Relaxed crystal structures

TiTcSi2 (Pmc21), relaxed in r2SCAN:
{"group": "Pmc2_1", "cell": {"a": 3.964, "b": 4.762, "c": 5.845}, "sites": [["Ti", "2a", 0, 0.8908, 0.179], ["Tc", "2b", 0.5, 0.6071, 0.8251], ["Si", "2a", 0, 0.4022, 0.0514], ["Si", "2b", 0.5, 0.1064, 0.9586]]}

MoSi (Pnma), no spin, relaxed in r2SCAN:
{"group": "Pnma", "cell": {"a": 5.732, "b": 4.14, "c": 4.716}, "sites": [["Mo", "4c", 0.1787, 0.25, 0.1497], ["Si", "4c", 0.0486, 0.25, 0.6583]]}

VTcB2 (Pmc21), relaxed in r2SCAN:
{"group": "Pmc2_1", "cell": {"a": 2.979, "b": 4.362, "c": 5.779}, "sites": [["V", "2a", 0, 0.8684, 0.177], ["Tc", "2b", 0.5, 0.6421, 0.8201], ["B", "2a", 0, 0.3489, 0.0278], ["B", "2b", 0.5, 0.1413, 0.9609]]}

VTcB2 (Amm2), relaxed in r2SCAN:
{"group": "Amm2", "cell": {"a": 2.99, "b": 3.044, "c": 8.211}, "sites": [["V", "2a", 0, 0, 0.146], ["Tc", "2b", 0.5, 0, 0.8567], ["B", "2a", 0, 0, 0.4482], ["B", "2b", 0.5, 0, 0.5712]]}

TcNiAl2 (Fm-3m), relaxed in r2SCAN:
{"group": "Fm-3m", "cell": {"a": 5.891}, "sites": [["Al", "8c", 0.25, 0.25, 0.25], ["Tc", "4a", 0, 0, 0], ["Ni", "4b", 0.5, 0.5, 0.5]]}

VTcB2 (I41md), relaxed in r2SCAN:
{"group": "I4_1md", "cell": {"a": 3.014, "c": 16.432}, "sites": [["V", "4a", 0, 0, 0.198], ["Tc", "4a", 0, 0, 0.8033], ["B", "4a", 0, 0, 0.3488], ["B", "4a", 0, 0, 0.6604]]}

VTcB2 (Imma), relaxed in r2SCAN:
{"group": "Imma", "cell": {"a": 3.048, "b": 2.98, "c": 16.467}, "sites": [["V", "4e", 0, 0.25, 0.0691], ["Tc", "4e", 0, 0.25, 0.6739], ["B", "4e", 0, 0.25, 0.2183], ["B", "4e", 0, 0.25, 0.5298]]}

TcRhSi2 (Pmn21), relaxed in r2SCAN:
{"group": "Pmn2_1", "cell": {"a": 2.922, "b": 5.799, "c": 6.457}, "sites": [["Tc", "2a", 0, 0.7645, 0.205], ["Rh", "2a", 0, 0.2632, 0.3104], ["Si", "2a", 0, 0.9356, 0.5583], ["Si", "2a", 0, 0.4326, 0.9556]]}
